Cubic Rb3WS4 from first principles

Rb3WS4 was modelled from K3WS4 (I-43m; itself a constructed crystal) by replacing K by Rb.

Method
We optimised the atoms and lattice with plane-wave r2SCAN in our DFT code, keeping the symmetry. For comparison we relaxed it with the hybrid HSE06 (our DFT code) and PBEsol (our DFT code).

Computing times, on virtual CPUs of a shared Intel Xeon server
Method | k-points | One run
r2SCAN (our DFT code) | 7×7×7 | 3.5 min on 1 CPU
PBEsol (our DFT code) | 7×7×7 | 85 s on 1 CPU
r2SCAN+SOC (our DFT code) | 7×7×7 | 2.5 min on 2 CPUs
MS-B86bl (VASP) | 7×7×7 | not given
HSE06 (our DFT code) | 6×6×6 | 1.8 min on 6 CPUs
One run is the wall time to compute the 8-atom cell from scratch, at fixed geometry with those k-points, plus any analysis of its bands, orbitals and charges, which differs between methods.

A machine-learned potential finds that this structure, once disturbed, distorts and gains at least 7 meV per atom. The formation energy's elemental references include the S8 molecule. HSE06 tends to make a metal's bands too wide and its moments too large, so a GGA is often nearer to measurement. The density of states is a broadened average over interpolated bands, and can be 20% or more from the value at the Fermi level itself.

Structure
data_Rb3WS4
_symmetry_space_group_name_H-M 'I-43m'
_symmetry_Int_Tables_number 217
_cell_length_a 8.01
_cell_length_b 8.01
_cell_length_c 8.01
_cell_angle_alpha 90
_cell_angle_beta 90
_cell_angle_gamma 90
loop_
_atom_site_label
_atom_site_fract_x
_atom_site_fract_y
_atom_site_fract_z
S1 0.3385 0.3385 0.3385
Rb1 0 0 0.5
W1 0 0 0

Properties
Formation energy (eV/atom): r2SCAN gives −1.141, HSE06 gives −0.978, PBEsol gives −0.946
Volume per atom (Å³): r2SCAN gives 32.12, HSE06 gives 32.90, PBEsol gives 30.95
Density of states within 0.4 eV of E_F (states/eV per atom): r2SCAN gives 0.57, HSE06 gives 0.53, PBEsol gives 0.54

It has no band gap in r2SCAN, and the states at the Fermi level are mainly W d and S p. It has none in HSE06 either. MS-B86bl in the program VASP disagrees on the volume per atom, giving 35.36 Å³.

Stability
At 0 K, r2SCAN finds no imaginary vibration at the zone centre, though PBEsol finds almost no stiffness against one strain.